Relaxed structures from a DFT study of interstitial F at the threading mixed (a+c) dislocation in GaN (P63mc)

They can include metastable forms and reference structures, such as a clean host or a free molecule. Learned potentials proposed many of the starting structures, and made any amorphous part.

The defect in the dipole's cell (FGa336N336, net moment 1 μB), relaxed in r2SCAN:
673
Lattice="19.2073 -19.3712 2.4399 18.9034 19.3712 -3.2153 0 0 10.3674" pbc="T T T"
N 21.716 9.214 -1.767
N 16.962 12.009 -1.834
N 23.351 11.991 -1.778
N 20.187 11.983 -1.734
N 15.615 14.873 -1.714
Ga 13.669 10.186 -1.575
N 18.813 14.763 -1.613
N 21.966 14.759 -1.611
Ga 28.041 7.444 -1.502
Ga 26.454 10.159 -1.365
N 20.672 17.542 -1.392
N 17.512 17.592 -1.366
Ga 16.895 10.125 -1.265
Ga 15.355 12.973 -1.272
Ga 24.915 7.42 -1.198
Ga 23.307 10.155 -1.169
Ga 24.951 12.913 -1.172
Ga 26.618 4.71 -1.126
Ga 18.546 7.355 -1.139
Ga 21.759 7.387 -1.082
Ga 20.123 10.13 -1.135
Ga 18.6 12.895 -1.091
Ga 21.795 12.904 -1.067
Ga 20.33 4.616 -0.917
Ga 23.507 4.646 -0.942
Ga 17.3 15.71 -0.92
Ga 20.428 15.678 -0.897
Ga 28.587 2.076 -0.794
Ga 25.445 1.913 -0.708
Ga 19.142 18.47 -0.66
Ga 35.352 0.99 -0.58
Ga 32.199 1.251 -0.572
Ga 19.13 1.829 -0.634
Ga 22.288 1.869 -0.645
Ga 30.297 -0.541 -0.472
Ga 24.182 -0.884 -0.352
Ga 27.31 -0.801 -0.374
N 32.567 4.779 -0.358
N 7.085 4.642 -0.282
Ga 12.851 0.545 -0.129
Ga 34.169 3.784 -0.089
N 10.358 4.581 -0.118
N 8.858 7.395 -0.08
Ga 9.891 0.846 0.034
Ga 6.747 0.917 0.049
Ga 29.174 -3.519 0.098
Ga 3.587 0.925 0.074
N 10.515 10.206 0.06
N 12.119 7.332 0.204
Ga 16.774 -3.797 0.309
Ga 5.452 3.7 0.27
Ga 8.661 3.67 0.33
N 29.554 4.795 0.274
N 13.719 4.417 0.397
Ga 7.208 6.471 0.445
N 27.98 7.468 0.437
N 13.733 10.18 0.399
Ga 11.931 3.583 0.554
Ga 10.428 6.421 0.627
N 15.33 7.291 0.585
N 26.409 10.182 0.579
Ga 31.191 -6.334 0.658
N 12.199 -4.775 0.726
Ga 31.188 4.078 0.732
N 24.893 7.416 0.748
N 16.926 10.127 0.701
N 15.41 12.99 0.699
Ga 15.388 -6.588 0.83
N 26.593 4.688 0.816
N 18.567 7.335 0.824
Ga 12.078 9.216 0.84
N 20.124 10.135 0.822
N 23.285 10.165 0.781
N 24.905 12.947 0.776
N 10.642 -7.441 0.888
N 17.124 4.512 0.921
Ga 29.605 6.601 0.891
N 21.761 7.376 0.872
N 18.599 12.921 0.869
N 21.768 12.929 0.887
N 20.357 4.585 1.042
N 23.518 4.625 1.009
Ga 13.673 6.298 1.008
N 17.245 15.739 1.04
Ga 13.839 -9.272 1.075
N 33.601 -1.536 1.102
Ga 28.02 9.27 1.066
Ga 13.723 12.039 1.052
N 20.384 15.713 1.057
N 7.557 -7.391 1.244
Ga 13.839 -4.062 1.184
N 25.478 1.883 1.25
N 28.644 2.006 1.156
Ga 15.281 9.176 1.186
Ga 12.273 -6.586 1.336
N 9.234 -4.668 1.273
N 16.004 1.644 1.344
N 19.157 1.786 1.325
N 22.318 1.838 1.312
Ga 26.503 6.529 1.317
Ga 24.884 9.246 1.348
N 19.093 18.507 1.292
F 31.848 -3.792 1.416
N 30.306 -0.531 1.449
N 35.399 1.088 1.377
N 32.246 1.34 1.364
Ga 28.193 3.833 1.41
Ga 16.951 6.405 1.401
Ga 18.517 9.199 1.413
Ga 16.959 11.975 1.378
Ga 10.691 -9.243 1.504
N 6.182 -4.61 1.509
Ga 20.189 6.452 1.549
Ga 23.371 6.479 1.521
Ga 21.724 9.222 1.464
Ga 20.18 11.971 1.493
Ga 23.356 11.988 1.456
Ga 33.628 -3.33 1.627
N 11.207 -1.985 1.564
N 21.055 -0.96 1.642
N 24.207 -0.917 1.601
N 27.326 -0.82 1.57
Ga 15.6 3.517 1.579
Ga 18.791 14.742 1.622
Ga 21.95 14.744 1.623
Ga 15.621 14.785 1.565
N 8.074 -1.849 1.691
N 14.757 -1.361 1.698
N 17.887 -1.052 1.712
Ga 18.804 3.657 1.738
Ga 25.13 3.736 1.677
Ga 9.169 -6.506 1.786
N 4.923 -1.83 1.779
Ga 35.24 -0.764 1.832
N 12.832 0.574 1.8
Ga 21.991 3.7 1.762
N 34.144 3.876 1.845
Ga 20.648 17.521 1.838
Ga 10.836 -3.822 1.852
N 22.971 -3.708 1.91
N 26.124 -3.668 1.92
Ga 32.122 -0.58 1.945
Ga 17.493 17.553 1.857
N 19.839 -3.747 2.001
N 29.238 -3.481 1.979
N 3.615 0.949 2.028
N 6.772 0.943 2.003
N 9.905 0.886 1.984
Ga 23.954 0.954 2.026
Ga 27.135 1.046 1.972
Ga 30.354 1.459 2.035
N 23.076 -14.724 2.131
N 24.785 -6.464 2.129
Ga 7.784 -3.707 2.144
Ga 17.661 0.835 2.095
Ga 20.793 0.914 2.064
N 19.907 -14.718 2.209
N 24.824 -11.972 2.242
N 23.255 -9.231 2.242
N 21.599 -6.489 2.167
N 16.752 -3.88 2.245
Ga 14.652 0.582 2.244
Ga 33.856 2.026 2.168
N 5.477 3.723 2.227
N 21.627 -11.982 2.27
N 26.473 -9.205 2.287
N 28.028 -6.402 2.25
Ga 4.665 -3.689 2.275
Ga 25.847 -1.787 2.33
Ga 28.995 -1.654 2.302
N 8.693 3.704 2.293
N 16.784 -14.659 2.408
N 18.471 -11.97 2.44
N 20.082 -9.25 2.352
N 18.457 -6.539 2.362
Ga 19.535 -1.881 2.424
Ga 22.688 -1.837 2.356
Ga 12.88 -1.397 2.404
Ga 9.718 -0.998 2.389
N 7.228 6.487 2.404
Ga 16.381 -2.033 2.525
Ga 3.384 -0.916 2.516
Ga 6.544 -0.925 2.464
N 11.966 3.604 2.512
N 31.068 3.763 2.546
Ga 19.629 -18.441 2.565
N 16.928 -9.258 2.619
N 31.365 -6.313 2.641
Ga 24.597 -4.588 2.623
N 10.465 6.436 2.593
Ga 21.485 -15.678 2.742
Ga 21.451 -4.624 2.666
Ga 27.829 -4.486 2.697
Ga 11.569 1.708 2.713
Ga 8.397 1.824 2.729
Ga 5.231 1.856 2.724
N 15.332 -11.938 2.763
Ga 23.215 -7.376 2.816
Ga 26.42 -7.328 2.849
N 15.33 -6.56 2.769
Ga 18.366 -4.685 2.846
Ga 2.071 1.858 2.76
N 29.543 6.537 2.829
N 12.119 9.204 2.813
Ga 18.345 -15.667 2.864
Ga 23.222 -12.905 2.852
Ga 21.687 -10.154 2.93
Ga 24.863 -10.127 2.891
Ga 20.072 -7.412 2.938
Ga 7.105 4.617 2.94
Ga 32.671 4.69 2.891
Ga 20.062 -12.915 2.95
Ga 28.074 -10.11 3.007
N 13.782 -9.242 3.015
N 13.72 -3.775 3.001
N 13.736 6.305 2.987
N 27.97 9.24 3.007
N 13.74 12.069 3.022
Ga 18.544 -10.163 3.119
Ga 29.663 -7.259 3.079
Ga 10.364 4.539 3.095
Ga 8.845 7.378 3.136
Ga 16.936 -12.884 3.193
N 12.201 -11.898 3.209
Ga 16.957 -7.441 3.231
N 15.311 9.179 3.159
N 12.211 -6.527 3.275
Ga 15.307 -4.721 3.324
Ga 31.625 -4.489 3.344
N 28.099 3.736 3.349
N 26.448 6.483 3.261
N 24.855 9.229 3.295
Ga 10.471 10.183 3.267
N 16.974 11.998 3.347
N 10.635 -9.209 3.445
N 16.978 6.386 3.367
Ga 12.079 7.307 3.413
N 18.531 9.198 3.374
N 21.717 9.214 3.417
N 23.35 11.992 3.405
Ga 15.408 -10.145 3.453
N 33.37 -3.479 3.492
N 15.537 3.527 3.517
Ga 29.696 4.743 3.52
N 20.18 6.429 3.506
N 23.338 6.447 3.471
N 20.188 11.983 3.45
N 15.592 14.834 3.517
Ga 13.828 -12.804 3.608
N 25.068 3.679 3.624
Ga 13.756 4.426 3.633
Ga 13.676 10.172 3.618
N 18.791 14.766 3.581
N 21.959 14.76 3.576
Ga 13.835 -7.447 3.672
N 9.108 -6.463 3.729
N 18.763 3.626 3.696
N 21.943 3.658 3.715
Ga 28.041 7.445 3.681
N 10.738 -3.736 3.787
N 35.177 -0.78 3.781
Ga 15.295 7.297 3.797
Ga 26.454 10.159 3.819
N 20.666 17.54 3.794
N 17.5 17.578 3.817
Ga 12.263 -10.11 3.876
N 32.125 -0.591 3.878
N 27.086 0.975 3.935
Ga 16.901 10.117 3.92
Ga 15.358 12.93 3.921
Ga 12.35 -4.728 3.972
N 17.614 0.794 4.044
N 20.743 0.865 4.017
N 23.898 0.9 3.982
N 30.304 1.335 3.977
Ga 18.549 7.352 4.045
Ga 24.915 7.42 3.987
Ga 20.124 10.13 4.05
Ga 23.307 10.155 4.015
Ga 24.951 12.914 4.012
Ga 10.71 -7.419 4.133
N 7.716 -3.656 4.089
N 33.855 2.09 4.118
Ga 17.08 4.561 4.135
Ga 26.62 4.709 4.058
Ga 21.76 7.386 4.102
Ga 18.598 12.894 4.094
Ga 21.794 12.904 4.118
N 4.611 -3.648 4.225
N 14.616 0.554 4.176
Ga 23.509 4.645 4.242
N 22.644 -1.888 4.31
N 25.814 -1.842 4.288
N 28.977 -1.759 4.275
N 12.825 -1.321 4.339
N 9.658 -0.946 4.348
Ga 20.333 4.615 4.267
Ga 17.254 15.706 4.281
Ga 20.413 15.676 4.289
N 19.487 -1.935 4.378
Ga 33.545 -1.693 4.351
N 6.484 -0.878 4.419
Ga 28.599 2.074 4.39
N 19.658 -18.406 4.52
Ga 7.584 -7.39 4.485
Ga 9.265 -4.692 4.518
N 16.38 -2.112 4.475
N 3.331 -0.874 4.47
Ga 22.294 1.867 4.539
Ga 25.455 1.909 4.478
Ga 19.129 18.463 4.524
N 21.409 -4.665 4.616
N 24.59 -4.624 4.582
Ga 35.371 1.003 4.611
Ga 32.214 1.252 4.605
Ga 15.983 1.72 4.567
Ga 19.134 1.828 4.551
N 21.503 -15.654 4.695
Ga 6.177 -4.625 4.746
N 27.848 -4.558 4.677
Ga 30.33 -0.541 4.701
N 11.506 1.792 4.67
N 2.022 1.896 4.713
N 5.186 1.895 4.678
N 8.357 1.871 4.685
N 18.356 -15.621 4.813
N 23.229 -12.89 4.806
N 24.865 -10.126 4.848
N 23.193 -7.392 4.77
N 26.417 -7.352 4.813
N 18.292 -4.742 4.79
Ga 11.156 -2.07 4.798
Ga 24.203 -0.889 4.83
Ga 27.351 -0.819 4.809
N 32.571 4.784 4.827
N 20.055 -12.895 4.899
N 21.671 -10.152 4.88
N 20.026 -7.432 4.884
Ga 8.044 -1.881 4.919
Ga 14.731 -1.279 4.937
Ga 17.872 -0.991 4.934
Ga 21.042 -0.923 4.87
N 7.085 4.64 4.901
N 28.093 -10.122 4.971
N 29.683 -7.318 5.041
Ga 4.897 -1.851 5.009
N 16.907 -12.858 5.133
N 18.508 -10.162 5.063
Ga 22.974 -3.676 5.139
Ga 26.164 -3.635 5.138
Ga 12.852 0.544 5.054
Ga 34.173 3.789 5.094
N 10.359 4.58 5.065
N 8.856 7.388 5.101
N 16.888 -7.472 5.173
N 31.201 -4.448 5.192
Ga 19.837 -3.708 5.235
Ga 9.892 0.846 5.217
Ga 6.749 0.917 5.233
N 10.507 10.185 5.237
Ga 18.131 -17.473 5.286
N 15.19 -4.813 5.261
Ga 29.436 -3.573 5.277
Ga 3.592 0.926 5.258
Ga 19.966 -14.743 5.445
Ga 23.114 -14.746 5.361
N 15.351 -10.161 5.393
Ga 21.604 -6.461 5.399
Ga 24.776 -6.434 5.355
N 12.119 7.329 5.387
N 13.761 -12.841 5.548
Ga 21.66 -11.986 5.503
Ga 24.835 -11.977 5.468
Ga 23.264 -9.215 5.472
Ga 26.459 -9.195 5.508
Ga 27.995 -6.385 5.466
Ga 16.779 -3.796 5.492
Ga 5.453 3.699 5.454
Ga 8.662 3.669 5.514
N 29.552 4.796 5.459
Ga 16.861 -14.7 5.649
Ga 20.11 -9.237 5.589
N 13.759 -7.482 5.611
Ga 18.482 -6.509 5.602
N 13.721 4.416 5.582
Ga 7.207 6.468 5.628
N 27.979 7.468 5.621
N 13.719 10.193 5.593
Ga 18.524 -11.983 5.679
Ga 11.932 3.582 5.737
N 12.2 -10.139 5.815
Ga 31.244 -6.329 5.807
Ga 10.428 6.419 5.81
N 15.328 7.295 5.77
N 26.408 10.182 5.763
Ga 16.978 -9.266 5.861
N 12.2 -4.774 5.91
Ga 31.188 4.085 5.911
N 24.893 7.416 5.932
N 16.921 10.132 5.886
N 15.379 12.977 5.886
Ga 15.398 -11.97 6.005
Ga 15.39 -6.587 6.014
N 26.595 4.685 6
N 18.566 7.337 6.008
Ga 12.074 9.212 6.024
N 20.12 10.137 6.006
N 23.283 10.167 5.965
N 24.902 12.947 5.96
N 10.642 -7.44 6.072
N 17.124 4.514 6.105
Ga 29.604 6.602 6.075
N 21.761 7.376 6.056
N 18.583 12.921 6.053
N 21.761 12.93 6.071
N 20.358 4.586 6.227
N 23.521 4.622 6.193
Ga 13.672 6.298 6.192
Ga 13.671 12.079 6.231
N 17.157 15.734 6.228
N 20.353 15.711 6.242
Ga 13.839 -9.27 6.259
N 33.548 -1.623 6.303
N 28.651 1.999 6.342
Ga 28.019 9.271 6.25
N 7.557 -7.391 6.428
Ga 13.841 -4.061 6.367
N 25.489 1.873 6.435
Ga 15.272 9.187 6.369
Ga 12.269 -11.934 6.452
Ga 12.274 -6.585 6.52
N 9.233 -4.668 6.457
N 32.251 1.323 6.547
N 16.005 1.645 6.528
N 19.159 1.786 6.509
N 22.323 1.836 6.495
Ga 26.502 6.528 6.501
Ga 24.883 9.246 6.532
N 19.07 18.5 6.476
Ga 33.359 -3.474 6.645
N 30.315 -0.551 6.629
N 35.385 1.048 6.568
Ga 28.194 3.828 6.593
Ga 16.95 6.408 6.585
Ga 18.512 9.203 6.596
Ga 21.722 9.224 6.647
Ga 16.939 11.984 6.566
Ga 23.351 11.99 6.639
Ga 10.691 -9.242 6.688
N 6.18 -4.61 6.693
N 11.207 -1.985 6.747
Ga 20.189 6.453 6.732
Ga 23.371 6.478 6.704
Ga 20.171 11.975 6.676
Ga 15.459 14.801 6.682
N 21.062 -0.96 6.826
N 24.221 -0.922 6.784
N 27.359 -0.858 6.76
Ga 15.599 3.518 6.762
Ga 18.739 14.745 6.796
Ga 21.931 14.746 6.805
N 8.073 -1.849 6.875
N 14.759 -1.36 6.882
N 17.89 -1.052 6.895
Ga 18.805 3.658 6.921
Ga 21.993 3.699 6.945
Ga 25.134 3.73 6.86
Ga 9.169 -6.506 6.97
Ga 10.836 -3.822 7.036
N 4.921 -1.83 6.964
Ga 35.206 -0.82 7.016
N 12.832 0.574 6.983
N 34.145 3.865 7.028
Ga 17.462 17.547 7.041
Ga 20.633 17.519 7.019
N 22.994 -3.708 7.092
N 26.186 -3.672 7.097
Ga 32.122 -0.583 7.134
N 18.078 -17.44 7.238
N 19.848 -3.746 7.185
N 3.612 0.947 7.212
N 6.771 0.943 7.187
N 9.905 0.886 7.168
Ga 20.796 0.914 7.247
Ga 23.959 0.951 7.209
Ga 27.148 1.027 7.152
Ga 30.359 1.462 7.221
N 23.078 -14.723 7.315
N 21.603 -6.488 7.35
N 24.792 -6.464 7.312
Ga 7.783 -3.707 7.328
N 29.453 -3.581 7.256
Ga 17.662 0.835 7.278
N 19.912 -14.714 7.393
N 24.824 -11.973 7.425
N 23.256 -9.228 7.425
N 28.03 -6.421 7.431
N 16.756 -3.879 7.428
Ga 14.653 0.583 7.427
Ga 33.856 2.016 7.351
N 5.475 3.721 7.411
N 21.628 -11.979 7.453
N 20.083 -9.247 7.535
N 26.471 -9.209 7.469
N 18.459 -6.538 7.545
Ga 4.66 -3.689 7.46
Ga 22.694 -1.837 7.538
Ga 25.855 -1.792 7.515
Ga 29.028 -1.675 7.484
N 8.692 3.703 7.476
N 16.788 -14.654 7.592
N 18.472 -11.968 7.624
Ga 19.539 -1.88 7.606
Ga 12.881 -1.397 7.587
Ga 9.717 -0.999 7.573
Ga 6.542 -0.926 7.648
N 7.225 6.482 7.587
Ga 19.638 -18.437 7.749
Ga 16.383 -2.033 7.709
Ga 3.379 -0.917 7.701
N 11.967 3.604 7.696
N 31.067 3.753 7.723
N 16.929 -9.256 7.803
N 31.314 -6.344 7.761
Ga 21.462 -4.623 7.847
Ga 24.622 -4.587 7.801
N 10.464 6.434 7.777
Ga 21.488 -15.676 7.926
N 15.333 -11.936 7.947
Ga 27.838 -4.519 7.877
Ga 11.57 1.707 7.897
Ga 8.397 1.823 7.913
Ga 2.067 1.854 7.944
Ga 5.229 1.855 7.908
Ga 23.222 -12.905 8.036
Ga 23.217 -7.373 8
Ga 26.416 -7.336 8.036
N 15.331 -6.559 7.952
Ga 18.371 -4.683 8.029
N 29.544 6.534 8.013
N 12.113 9.204 7.998
Ga 18.35 -15.661 8.05
Ga 20.064 -12.912 8.135
Ga 21.688 -10.152 8.113
Ga 24.862 -10.128 8.074
Ga 20.074 -7.41 8.121
Ga 7.103 4.614 8.125
Ga 32.67 4.682 8.074
Ga 28.069 -10.122 8.189
N 13.782 -9.241 8.199
Ga 31.129 -4.429 8.229
N 13.72 -3.774 8.184
N 13.735 6.307 8.17
N 27.97 9.238 8.191
N 13.703 12.109 8.211
Ga 18.545 -10.161 8.303
Ga 29.651 -7.296 8.255
Ga 10.364 4.538 8.278
Ga 8.841 7.371 8.321
N 15.305 9.19 8.34
Ga 16.938 -12.881 8.376
N 12.201 -11.897 8.393
Ga 16.959 -7.44 8.414
N 26.447 6.483 8.445
N 12.211 -6.527 8.459
Ga 15.309 -4.72 8.507
N 33.058 -3.567 8.544
N 28.097 3.736 8.532
N 24.855 9.229 8.478
Ga 10.457 10.167 8.458
Ga 15.408 -10.143 8.637
N 10.634 -9.208 8.629
N 16.975 6.39 8.55
Ga 12.079 7.307 8.597
N 18.526 9.203 8.558
N 15.535 3.529 8.7
Ga 29.697 4.738 8.703
N 20.178 6.431 8.689
N 23.337 6.448 8.654
Ga 13.829 -12.801 8.793
N 25.065 3.681 8.806
Ga 13.755 4.427 8.816
Ga 13.835 -7.446 8.855
N 9.107 -6.463 8.913
N 18.761 3.628 8.879
N 21.94 3.659 8.899
N 10.737 -3.736 8.971
N 35.13 -0.814 8.959
Ga 15.292 7.303 8.979
Ga 12.263 -10.109 9.059
N 32.088 -0.591 9.069
N 27.072 0.979 9.11
Ga 12.35 -4.727 9.156
N 17.611 0.795 9.227
N 20.737 0.866 9.2
N 23.889 0.902 9.164
N 30.288 1.332 9.159
Ga 10.709 -7.419 9.316
N 7.711 -3.656 9.273
N 33.843 2.084 9.3
Ga 17.078 4.564 9.318
N 4.599 -3.648 9.409
N 28.926 -1.746 9.434
N 14.614 0.555 9.36
N 22.629 -1.888 9.491
N 25.783 -1.843 9.469
Ga 33.476 -1.726 9.513
N 12.823 -1.32 9.522
N 9.655 -0.946 9.532
N 19.48 -1.936 9.56
N 6.48 -0.879 9.603
N 19.653 -18.413 9.704
Ga 7.582 -7.389 9.669
Ga 9.263 -4.692 9.701
N 16.376 -2.112 9.658
N 3.321 -0.876 9.653
N 21.389 -4.67 9.797
N 24.538 -4.634 9.754
N 27.694 -4.587 9.817
Ga 15.981 1.721 9.75
N 21.501 -15.657 9.879
Ga 6.17 -4.623 9.929
N 11.504 1.793 9.854
N 2.015 1.893 9.897
N 5.183 1.894 9.862
N 8.355 1.871 9.868
N 18.351 -15.633 9.998
N 23.226 -12.893 9.99
N 24.859 -10.133 10.031
N 23.183 -7.398 9.954
N 26.396 -7.367 9.998
N 18.284 -4.744 9.972
N 30.625 -4.733 10.027
Ga 11.154 -2.07 9.982
N 20.052 -12.9 10.083
N 21.666 -10.156 10.063
N 20.021 -7.435 10.068
Ga 8.041 -1.881 10.103
Ga 14.728 -1.279 10.12
Ga 17.867 -0.99 10.118
Ga 21.032 -0.921 10.054
N 18.505 -10.165 10.247
N 28.083 -10.135 10.154
N 29.647 -7.352 10.231
Ga 4.891 -1.851 10.192
N 16.906 -12.863 10.317
Ga 22.945 -3.677 10.323
Ga 26.082 -3.637 10.333
N 16.885 -7.474 10.357
N 15.186 -4.814 10.444
Ga 19.826 -3.708 10.419
Ga 18.12 -17.49 10.468
Ga 23.112 -14.749 10.545
Ga 24.762 -6.437 10.539
Ga 19.962 -14.749 10.628
N 15.35 -10.164 10.577
Ga 21.597 -6.463 10.582
N 13.76 -12.847 10.732
Ga 21.657 -11.99 10.687
Ga 24.832 -11.981 10.652
Ga 23.259 -9.219 10.655
Ga 26.452 -9.202 10.693
Ga 27.966 -6.388 10.65
Ga 16.86 -14.705 10.833
Ga 20.107 -9.24 10.773
N 13.758 -7.483 10.795
Ga 18.479 -6.51 10.786
Ga 18.522 -11.986 10.863
N 12.2 -10.141 10.999
Ga 16.976 -9.268 11.045
Ga 15.397 -11.974 11.189
Ga 12.269 -11.936 11.636
N 18.064 -17.451 12.419
